Relaxed structures from a DFT study of the fcc Cu(111) / 4 atomic planes of hcp Ti(0001) / hcp Ru(0001) junction

They can include metastable forms and reference structures, such as a clean host or a free molecule. Learned potentials proposed many of the starting structures, and made any amorphous part.

The stack (Cu95Ru80Ti52), relaxed in r2SCAN under constraints:
227
Lattice="10.8416 0 0 -5.4208 9.3891 0 0 0 42" pbc="T T F"
Cu 9.415 0.165 6.5
Cu 5.135 0.659 6.5
Cu 0.856 1.153 6.5
Cu 7.418 1.647 6.5
Cu 3.138 2.141 6.5
Cu -1.141 2.636 6.5
Cu 5.421 3.13 6.5
Cu 1.141 3.624 6.5
Cu 7.703 4.118 6.5
Cu 3.424 4.612 6.5
Cu -0.856 5.106 6.5
Cu 5.706 5.6 6.5
Cu 1.427 6.095 6.5
Cu -2.853 6.589 6.5
Cu 3.709 7.083 6.5
Cu -0.571 7.577 6.5
Cu 5.991 8.071 6.5
Cu 1.712 8.565 6.5
Cu -2.568 9.06 6.5
Cu 7.989 0.329 8.588
Cu 3.709 0.824 8.588
Cu -0.571 1.318 8.588
Cu 5.991 1.812 8.588
Cu 1.712 2.306 8.588
Cu 8.274 2.8 8.588
Cu 3.994 3.294 8.588
Cu -0.285 3.789 8.588
Cu 6.277 4.283 8.588
Cu 1.997 4.777 8.588
Cu -2.282 5.271 8.588
Cu 4.28 5.765 8.588
Cu 0 6.259 8.588
Cu 6.562 6.754 8.588
Cu 2.282 7.248 8.588
Cu -1.997 7.742 8.588
Cu 4.565 8.236 8.588
Cu 0.285 8.73 8.588
Cu -3.994 9.224 8.588
Cu -0.002 0.009 10.644
Cu 4.857 4.435 10.645
Cu 7.156 5.434 10.648
Cu 2.847 5.911 10.628
Cu 5.145 6.918 10.617
Cu 3.128 8.408 10.634
Cu 6.557 0.5 10.686
Cu 2.284 0.983 10.689
Cu 8.837 1.496 10.669
Cu 4.567 1.97 10.696
Cu 0.28 2.466 10.681
Cu 6.852 2.968 10.679
Cu 2.563 3.438 10.671
Cu -1.705 3.952 10.683
Cu 0.568 4.925 10.67
Cu -1.41 6.419 10.68
Cu 0.854 7.406 10.665
Cu -3.406 7.908 10.661
Cu -1.135 8.893 10.699
Cu 3.706 7.067 12.623
Cu 9.394 0.181 12.704
Cu 3.451 4.585 12.701
Cu 5.756 5.607 12.659
Cu 1.428 6.052 12.725
Cu 5.993 8.102 12.673
Cu 1.698 8.536 12.742
Cu 5.145 0.646 12.83
Cu 0.843 1.172 12.776
Cu 7.427 1.644 12.796
Cu 3.16 2.143 12.812
Cu -1.14 2.641 12.807
Cu 5.465 3.129 12.777
Cu 1.148 3.609 12.793
Cu 7.739 4.126 12.78
Cu -0.841 5.091 12.808
Cu -2.827 6.602 12.756
Cu -0.57 7.557 12.806
Cu -2.57 9.079 12.804
Cu 4.385 5.784 14.659
Cu 4.471 8.202 14.674
Cu 6.531 6.895 14.756
Cu 2.337 7.084 14.762
Cu 7.906 0.184 14.866
Cu -0.727 1.271 14.905
Cu 6.048 1.776 14.947
Cu 1.728 2.289 14.924
Cu 8.247 2.837 14.94
Cu 4.177 3.332 14.904
Cu 6.382 4.433 14.859
Cu 2.159 4.675 14.861
Cu -2.233 5.379 14.93
Cu 0.093 6.154 14.921
Cu -2.059 7.816 14.932
Cu -4.136 9.292 14.884
Cu 3.72 0.854 14.982
Cu -0.258 3.734 14.966
Cu 0.271 8.597 14.951
Ti 8.221 1.244 17.133
Ti 0.314 1.957 17.144
Ti 3.191 2.641 17.135
Ti 6.118 3.344 17.122
Ti -1.79 4.101 17.15
Ti 1.082 4.841 17.139
Ti 4.016 5.513 17.076
Ti 6.992 6.249 17.104
Ti -0.964 7.011 17.14
Ti 1.906 7.76 17.11
Ti 4.91 8.489 17.081
Ti -3.005 9.176 17.142
Ti 5.283 0.506 17.154
Ti 6.965 0.024 19.341
Ti 9.889 0.734 19.337
Ti 4.869 2.186 19.339
Ti 7.788 2.904 19.336
Ti 2.791 4.356 19.314
Ti 5.706 5.075 19.298
Ti -2.212 5.806 19.335
Ti 0.708 6.525 19.343
Ti 3.627 7.241 19.274
Ti -4.304 7.961 19.305
Ti 1.956 1.463 19.356
Ti -0.126 3.619 19.358
Ti -1.375 8.682 19.358
Ti 3.256 2.688 21.64
Ti 6.147 3.382 21.628
Ti -1.833 4.149 21.639
Ti 4.015 5.549 21.615
Ti 6.96 6.304 21.624
Ti 4.861 8.385 21.627
Ti 5.298 0.513 21.673
Ti 8.228 1.225 21.657
Ti 0.284 1.943 21.68
Ti 1.117 4.818 21.658
Ti -0.972 7 21.683
Ti 1.974 7.712 21.663
Ti -3.061 9.177 21.657
Ti 9.918 0.555 23.93
Ti 2.076 1.599 23.929
Ti 7.788 2.811 23.922
Ti -0.302 3.691 23.935
Ti 2.7 4.401 23.928
Ti 5.703 5.073 23.872
Ti -4.195 8.01 23.927
Ti 4.968 2.225 23.962
Ti -2.287 5.849 23.969
Ti 0.649 6.544 23.958
Ti 3.621 7.132 23.958
Ti -1.326 8.735 23.959
Ti 1.548 9.33 23.95
Ru 4.327 1.072 26.028
Ru 7.067 1.189 26.042
Ru -0.966 5.789 26.036
Ru 1.738 5.814 26.041
Ru 4.405 5.799 26.05
Ru 7.064 5.797 26.045
Ru 3.007 8.244 26.031
Ru 1.606 1.035 26.122
Ru 9.779 1.221 26.137
Ru 0.429 3.432 26.115
Ru 3.072 3.413 26.067
Ru 5.741 3.5 26.056
Ru 8.48 3.524 26.073
Ru -2.431 8.098 26.052
Ru 0.313 8.165 26.074
Ru 5.664 8.154 26.07
Ru 3.021 1.879 28.235
Ru 5.716 1.897 28.209
Ru 8.43 1.915 28.248
Ru 4.383 4.247 28.22
Ru 7.098 4.248 28.223
Ru -1.013 4.251 28.237
Ru 1.696 4.259 28.24
Ru -2.378 6.575 28.212
Ru 0.335 6.596 28.205
Ru 3.034 6.618 28.209
Ru 5.737 6.596 28.222
Ru -3.751 8.914 28.246
Ru -1.047 8.926 28.208
Ru 1.662 8.959 28.21
Ru 4.368 8.958 28.239
Ru 0.32 1.899 28.26
Ru 1.676 1.107 30.347
Ru 4.384 1.111 30.33
Ru 7.082 1.123 30.335
Ru 9.796 1.122 30.349
Ru 0.328 3.472 30.346
Ru 3.037 3.462 30.335
Ru 5.737 3.464 30.332
Ru 8.45 3.475 30.338
Ru -1.029 5.817 30.331
Ru 1.682 5.82 30.334
Ru 4.382 5.815 30.332
Ru 7.096 5.813 30.333
Ru -2.39 8.148 30.335
Ru 0.317 8.161 30.335
Ru 3.019 8.164 30.33
Ru 5.73 8.154 30.338
Ru 0.318 1.9 32.462
Ru 3.029 1.9 32.462
Ru 5.739 1.9 32.462
Ru 8.449 1.9 32.462
Ru -1.037 4.248 32.462
Ru 1.673 4.248 32.462
Ru 4.384 4.248 32.462
Ru 7.094 4.248 32.462
Ru -2.392 6.595 32.462
Ru 0.318 6.595 32.462
Ru 3.029 6.595 32.462
Ru 5.739 6.595 32.462
Ru -3.747 8.942 32.462
Ru -1.037 8.942 32.462
Ru 1.673 8.942 32.462
Ru 4.384 8.942 32.462
Ru 1.673 1.118 34.59
Ru 4.384 1.118 34.59
Ru 7.094 1.118 34.59
Ru 9.805 1.118 34.59
Ru 0.318 3.465 34.59
Ru 3.029 3.465 34.59
Ru 5.739 3.465 34.59
Ru 8.449 3.465 34.59
Ru -1.037 5.813 34.59
Ru 1.673 5.813 34.59
Ru 4.384 5.813 34.59
Ru 7.094 5.813 34.59
Ru -2.392 8.16 34.59
Ru 0.318 8.16 34.59
Ru 3.029 8.16 34.59
Ru 5.739 8.16 34.59

The stack (Cu95Ru80Ti52), relaxed in r2SCAN under constraints:
227
Lattice="10.8416 0 0 -5.4208 9.3891 0 0 0 42" pbc="T T F"
Cu 9.415 0.165 6.5
Cu 5.135 0.659 6.5
Cu 0.856 1.153 6.5
Cu 7.418 1.647 6.5
Cu 3.138 2.141 6.5
Cu -1.141 2.636 6.5
Cu 5.421 3.13 6.5
Cu 1.141 3.624 6.5
Cu 7.703 4.118 6.5
Cu 3.424 4.612 6.5
Cu -0.856 5.106 6.5
Cu 5.706 5.6 6.5
Cu 1.427 6.095 6.5
Cu -2.853 6.589 6.5
Cu 3.709 7.083 6.5
Cu -0.571 7.577 6.5
Cu 5.991 8.071 6.5
Cu 1.712 8.565 6.5
Cu -2.568 9.06 6.5
Cu 7.989 0.329 8.588
Cu 3.709 0.824 8.588
Cu -0.571 1.318 8.588
Cu 5.991 1.812 8.588
Cu 1.712 2.306 8.588
Cu 8.274 2.8 8.588
Cu 3.994 3.294 8.588
Cu -0.285 3.789 8.588
Cu 6.277 4.283 8.588
Cu 1.997 4.777 8.588
Cu -2.282 5.271 8.588
Cu 4.28 5.765 8.588
Cu 0 6.259 8.588
Cu 6.562 6.754 8.588
Cu 2.282 7.248 8.588
Cu -1.997 7.742 8.588
Cu 4.565 8.236 8.588
Cu 0.285 8.73 8.588
Cu -3.994 9.224 8.588
Cu -1.711 3.937 10.625
Cu 0.592 4.94 10.629
Cu 7.126 5.425 10.64
Cu -1.43 6.429 10.619
Cu 0.001 0.001 10.695
Cu 6.558 0.486 10.684
Cu 2.284 0.997 10.684
Cu 8.844 1.468 10.678
Cu 4.564 1.973 10.686
Cu 0.297 2.466 10.658
Cu 6.84 2.943 10.661
Cu 2.587 3.456 10.671
Cu 4.856 4.436 10.679
Cu 2.872 5.927 10.677
Cu 5.138 6.916 10.687
Cu 0.862 7.415 10.654
Cu -3.432 7.917 10.663
Cu 3.142 8.397 10.697
Cu -1.149 8.907 10.658
Cu -0.832 5.108 12.618
Cu -1.094 2.628 12.716
Cu 1.192 3.638 12.72
Cu 7.713 4.073 12.682
Cu 1.442 6.12 12.72
Cu -2.87 6.568 12.674
Cu -0.593 7.603 12.683
Cu 9.439 0.163 12.815
Cu 5.124 0.666 12.798
Cu 0.89 1.157 12.795
Cu 7.433 1.634 12.789
Cu 3.159 2.146 12.818
Cu 5.431 3.104 12.803
Cu 3.445 4.608 12.799
Cu 5.709 5.561 12.767
Cu 3.71 7.084 12.813
Cu 5.99 8.048 12.796
Cu 1.703 8.584 12.792
Cu -2.578 9.065 12.771
Cu -2.223 5.188 14.649
Cu -0.188 3.902 14.728
Cu -0.084 6.317 14.693
Cu 8.46 2.768 14.833
Cu -2.121 7.635 14.79
Cu 8.044 0.348 14.945
Cu -0.438 1.36 14.923
Cu 6.03 1.726 14.942
Cu 1.76 2.441 14.922
Cu 6.422 4.133 14.881
Cu 2.001 4.938 14.872
Cu 4.298 5.745 14.927
Cu 6.568 6.574 14.878
Cu 2.187 7.342 14.929
Cu 0.129 8.712 14.887
Cu -4.028 9.143 14.925
Cu 3.61 0.799 14.952
Cu 4.062 3.307 14.967
Cu 4.566 8.191 14.982
Ti 1.698 1.098 17.137
Ti 7.464 2.531 17.119
Ti -0.401 3.221 17.094
Ti 2.544 3.952 17.136
Ti 5.395 4.709 17.127
Ti -2.536 5.441 17.074
Ti 0.477 6.156 17.088
Ti 6.26 7.632 17.145
Ti -1.636 8.381 17.116
Ti 1.275 9.053 17.136
Ti 9.592 0.367 17.152
Ti 4.596 1.825 17.151
Ti 3.362 6.86 17.153
Ti 5.021 0.136 19.348
Ti 7.925 0.866 19.336
Ti 0.023 1.584 19.328
Ti 5.842 3.033 19.338
Ti -2.07 3.749 19.288
Ti 0.845 4.473 19.3
Ti 6.681 5.904 19.316
Ti -1.247 6.634 19.28
Ti 1.674 7.355 19.34
Ti -3.316 8.802 19.343
Ti 2.927 2.298 19.356
Ti 3.763 5.19 19.36
Ti 4.588 8.077 19.359
Ti 9.614 0.431 21.637
Ti 7.522 2.522 21.625
Ti -0.386 3.281 21.62
Ti 5.472 4.678 21.647
Ti -2.507 5.448 21.617
Ti 0.372 6.141 21.624
Ti 1.671 1.102 21.675
Ti 4.612 1.821 21.674
Ti 2.512 4 21.657
Ti 3.339 6.876 21.68
Ti 6.249 7.593 21.653
Ti -1.659 8.301 21.673
Ti 1.273 9.031 21.662
Ti 7.856 0.805 23.929
Ti -2.078 3.75 23.871
Ti 0.923 4.41 23.919
Ti 3.942 5.139 23.937
Ti 6.694 6.031 23.928
Ti 1.537 7.239 23.932
Ti 4.545 8.254 23.926
Ti 4.963 0.092 23.959
Ti 0.024 1.678 23.962
Ti 3.003 2.267 23.954
Ti 5.944 2.961 23.963
Ti -1.317 6.596 23.963
Ti -3.34 8.865 23.955
Ru 0.714 0.529 26.025
Ru 6.156 0.656 26.04
Ru 1.983 2.963 26.044
Ru 4.689 2.972 26.034
Ru -2.007 5.263 26.044
Ru -0.594 7.696 26.038
Ru 3.407 0.6 26.075
Ru 8.898 0.609 26.067
Ru -0.682 2.966 26.054
Ru 7.504 2.956 26.053
Ru 6.098 5.225 26.072
Ru 3.317 5.321 26.148
Ru 0.67 5.356 26.07
Ru 4.808 7.537 26.112
Ru -3.325 7.58 26.051
Ru 2.144 7.719 26.116
Ru 0.696 2.145 28.209
Ru 3.394 2.165 28.212
Ru 6.109 2.183 28.21
Ru 8.837 2.165 28.221
Ru -0.648 4.517 28.223
Ru 4.75 4.508 28.24
Ru 7.48 4.513 28.222
Ru 6.148 6.846 28.243
Ru -1.982 6.864 28.211
Ru 0.713 6.883 28.237
Ru -3.355 9.192 28.206
Ru -0.644 9.226 28.205
Ru 2.061 9.233 28.241
Ru 4.786 9.189 28.234
Ru 2.035 4.504 28.251
Ru 3.419 6.864 28.26
Ru 0.711 0.598 30.33
Ru 3.414 0.6 30.335
Ru 6.123 0.612 30.335
Ru 8.844 0.605 30.335
Ru -0.65 2.946 30.332
Ru 2.049 2.94 30.336
Ru 4.762 2.942 30.331
Ru 7.478 2.948 30.333
Ru -2.005 5.297 30.332
Ru 0.696 5.301 30.339
Ru 6.127 5.286 30.338
Ru -3.349 7.638 30.334
Ru 4.782 7.639 30.347
Ru -0.651 7.652 30.331
Ru 2.058 7.654 30.346
Ru 3.408 5.29 30.35
Ru 0.705 2.166 32.462
Ru 3.415 2.166 32.462
Ru 6.126 2.166 32.462
Ru 8.836 2.166 32.462
Ru -0.65 4.513 32.462
Ru 2.06 4.513 32.462
Ru 4.77 4.513 32.462
Ru 7.481 4.513 32.462
Ru -2.006 6.86 32.462
Ru 0.705 6.86 32.462
Ru 3.415 6.86 32.462
Ru 6.126 6.86 32.462
Ru -3.361 9.208 32.462
Ru -0.65 9.208 32.462
Ru 2.06 9.208 32.462
Ru 4.77 9.208 32.462
Ru 0.705 0.601 34.59
Ru 3.415 0.601 34.59
Ru 6.126 0.601 34.59
Ru 8.836 0.601 34.59
Ru -0.65 2.948 34.59
Ru 2.06 2.948 34.59
Ru 4.77 2.948 34.59
Ru 7.481 2.948 34.59
Ru -2.006 5.296 34.59
Ru 0.705 5.296 34.59
Ru 3.415 5.296 34.59
Ru 6.126 5.296 34.59
Ru -3.361 7.643 34.59
Ru -0.65 7.643 34.59
Ru 2.06 7.643 34.59
Ru 4.77 7.643 34.59

The stack (Cu95Ru80Ti52), relaxed in r2SCAN under constraints:
227
Lattice="10.8416 0 0 -5.4208 9.3891 0 0 0 42" pbc="T T F"
Cu 9.415 0.165 6.5
Cu 5.135 0.659 6.5
Cu 0.856 1.153 6.5
Cu 7.418 1.647 6.5
Cu 3.138 2.141 6.5
Cu -1.141 2.636 6.5
Cu 5.421 3.13 6.5
Cu 1.141 3.624 6.5
Cu 7.703 4.118 6.5
Cu 3.424 4.612 6.5
Cu -0.856 5.106 6.5
Cu 5.706 5.6 6.5
Cu 1.427 6.095 6.5
Cu -2.853 6.589 6.5
Cu 3.709 7.083 6.5
Cu -0.571 7.577 6.5
Cu 5.991 8.071 6.5
Cu 1.712 8.565 6.5
Cu -2.568 9.06 6.5
Cu 7.989 0.329 8.588
Cu 3.709 0.824 8.588
Cu -0.571 1.318 8.588
Cu 5.991 1.812 8.588
Cu 1.712 2.306 8.588
Cu 8.274 2.8 8.588
Cu 3.994 3.294 8.588
Cu -0.285 3.789 8.588
Cu 6.277 4.283 8.588
Cu 1.997 4.777 8.588
Cu -2.282 5.271 8.588
Cu 4.28 5.765 8.588
Cu 0 6.259 8.588
Cu 6.562 6.754 8.588
Cu 2.282 7.248 8.588
Cu -1.997 7.742 8.588
Cu 4.565 8.236 8.588
Cu 0.285 8.73 8.588
Cu -3.994 9.224 8.588
Cu 6.566 0.497 10.616
Cu 4.555 1.987 10.646
Cu 0.862 7.399 10.633
Cu 3.164 8.399 10.64
Cu -1.148 8.881 10.63
Cu 2.282 0.985 10.675
Cu 8.857 1.485 10.659
Cu 0.291 2.469 10.699
Cu 6.842 2.976 10.65
Cu 2.566 3.464 10.691
Cu -1.713 3.947 10.686
Cu 4.848 4.46 10.678
Cu 0.573 4.933 10.687
Cu 7.129 5.432 10.684
Cu 2.863 5.931 10.671
Cu -1.433 6.403 10.665
Cu 5.148 6.916 10.68
Cu -3.423 7.893 10.673
Cu -5.403 9.386 10.681
Cu 5.124 0.644 12.639
Cu 1.755 8.575 12.637
Cu 9.438 0.187 12.743
Cu 7.405 1.679 12.678
Cu 5.403 3.143 12.737
Cu 1.476 6.098 12.747
Cu -0.551 7.542 12.683
Cu -2.564 9.016 12.739
Cu 0.859 1.143 12.811
Cu 3.131 2.116 12.766
Cu -1.145 2.657 12.797
Cu 1.161 3.62 12.82
Cu 7.69 4.132 12.787
Cu 3.445 4.617 12.8
Cu -0.834 5.102 12.797
Cu 5.716 5.607 12.82
Cu -2.844 6.567 12.798
Cu 3.753 7.099 12.759
Cu 6.011 8.06 12.808
Cu 0.365 8.706 14.631
Cu 7.932 0.443 14.729
Cu 5.873 1.744 14.725
Cu 3.737 0.649 14.808
Cu 2.384 7.401 14.807
Cu -0.643 1.411 14.937
Cu 8.131 2.826 14.883
Cu 3.922 3.182 14.898
Cu 6.144 4.236 14.932
Cu 2.088 4.795 14.936
Cu -2.245 5.212 14.929
Cu 4.289 5.859 14.939
Cu 0.189 6.273 14.867
Cu -1.837 7.609 14.864
Cu 4.602 8.381 14.911
Cu -3.925 9.154 14.921
Cu 1.701 2.218 14.966
Cu -0.241 3.821 14.965
Cu 6.621 6.721 14.971
Ti 8.479 0 17.099
Ti 0.508 0.733 17.146
Ti 3.411 1.51 17.121
Ti 6.37 2.255 17.092
Ti -1.552 2.926 17.143
Ti 4.275 4.386 17.129
Ti 7.178 5.105 17.14
Ti -0.789 5.792 17.136
Ti 2.179 6.489 17.119
Ti 5.107 7.23 17.145
Ti -2.877 7.969 17.132
Ti 0.053 8.674 17.067
Ti 1.332 3.642 17.156
Ti 6.753 0.506 19.269
Ti 9.667 1.229 19.339
Ti 1.749 1.944 19.34
Ti 4.682 2.681 19.315
Ti 7.599 3.402 19.326
Ti 2.601 4.84 19.339
Ti 5.509 5.566 19.345
Ti 0.501 7.018 19.313
Ti 3.422 7.73 19.328
Ti -1.577 9.169 19.301
Ti -0.326 4.137 19.363
Ti -2.41 6.294 19.351
Ti -4.503 8.449 19.358
Ti 3.426 1.436 21.62
Ti 6.365 2.199 21.616
Ti 4.248 4.372 21.639
Ti 7.138 5.076 21.638
Ti 2.151 6.528 21.646
Ti 0.104 8.749 21.62
Ti 8.409 0.037 21.652
Ti 0.511 0.75 21.675
Ti -1.573 2.926 21.66
Ti 1.385 3.603 21.651
Ti -0.744 5.815 21.676
Ti 5.079 7.239 21.685
Ti -2.819 7.965 21.662
Ti 4.671 2.671 23.875
Ti 7.65 3.347 23.913
Ti -0.156 4.05 23.938
Ti 2.613 4.972 23.929
Ti -2.543 6.172 23.938
Ti 0.443 7.174 23.92
Ti 3.404 7.802 23.948
Ti -1.65 9.117 23.932
Ti 6.776 0.613 23.951
Ti 9.751 1.188 23.951
Ti 1.86 1.891 23.96
Ti 5.447 5.542 23.974
Ti -4.538 8.414 23.966
Ru 0.647 1.943 26.039
Ru 3.464 1.925 26.049
Ru 8.792 1.944 26.037
Ru 4.804 4.228 26.041
Ru 6.212 6.66 26.044
Ru 2.1 8.895 26.018
Ru -3.309 9.016 26.041
Ru 6.129 1.938 26.061
Ru 2.059 4.193 26.078
Ru 7.489 4.325 26.07
Ru 0.782 6.52 26.115
Ru 3.484 6.547 26.055
Ru -1.885 6.696 26.101
Ru -0.556 8.978 26.061
Ru 4.789 8.956 26.072
Ru -0.708 4.302 26.16
Ru -0.642 1.135 28.213
Ru 4.802 1.139 28.219
Ru 7.505 1.119 28.207
Ru 2.073 1.154 28.212
Ru 0.717 3.48 28.244
Ru 3.446 3.486 28.224
Ru 6.161 3.492 28.222
Ru 2.114 5.818 28.244
Ru 4.826 5.834 28.212
Ru -3.319 5.857 28.237
Ru -4.678 8.197 28.203
Ru -1.974 8.207 28.236
Ru 0.751 8.165 28.232
Ru 3.452 8.164 28.208
Ru -1.996 3.479 28.253
Ru -0.613 5.843 28.262
Ru 0.727 1.915 30.332
Ru 3.444 1.92 30.333
Ru 6.158 1.919 30.332
Ru 8.857 1.913 30.336
Ru 2.093 4.26 30.34
Ru 4.804 4.269 30.332
Ru 7.504 4.275 30.339
Ru -1.976 6.63 30.344
Ru 0.748 6.614 30.348
Ru 3.459 6.611 30.334
Ru 6.158 6.624 30.331
Ru -3.332 8.973 30.334
Ru -0.612 8.968 30.334
Ru 2.098 8.961 30.33
Ru 4.801 8.961 30.335
Ru -0.626 4.265 30.352
Ru -0.619 1.139 32.462
Ru 2.092 1.139 32.462
Ru 4.802 1.139 32.462
Ru 7.513 1.139 32.462
Ru -1.974 3.487 32.462
Ru 0.737 3.487 32.462
Ru 3.447 3.487 32.462
Ru 6.157 3.487 32.462
Ru -3.329 5.834 32.462
Ru -0.619 5.834 32.462
Ru 2.092 5.834 32.462
Ru 4.802 5.834 32.462
Ru -4.684 8.181 32.462
Ru -1.974 8.181 32.462
Ru 0.737 8.181 32.462
Ru 3.447 8.181 32.462
Ru 0.737 1.922 34.59
Ru 3.447 1.922 34.59
Ru 6.157 1.922 34.59
Ru 8.868 1.922 34.59
Ru -0.619 4.269 34.59
Ru 2.092 4.269 34.59
Ru 4.802 4.269 34.59
Ru 7.513 4.269 34.59
Ru -1.974 6.616 34.59
Ru 0.737 6.616 34.59
Ru 3.447 6.616 34.59
Ru 6.157 6.616 34.59
Ru -3.329 8.964 34.59
Ru -0.619 8.964 34.59
Ru 2.092 8.964 34.59
Ru 4.802 8.964 34.59
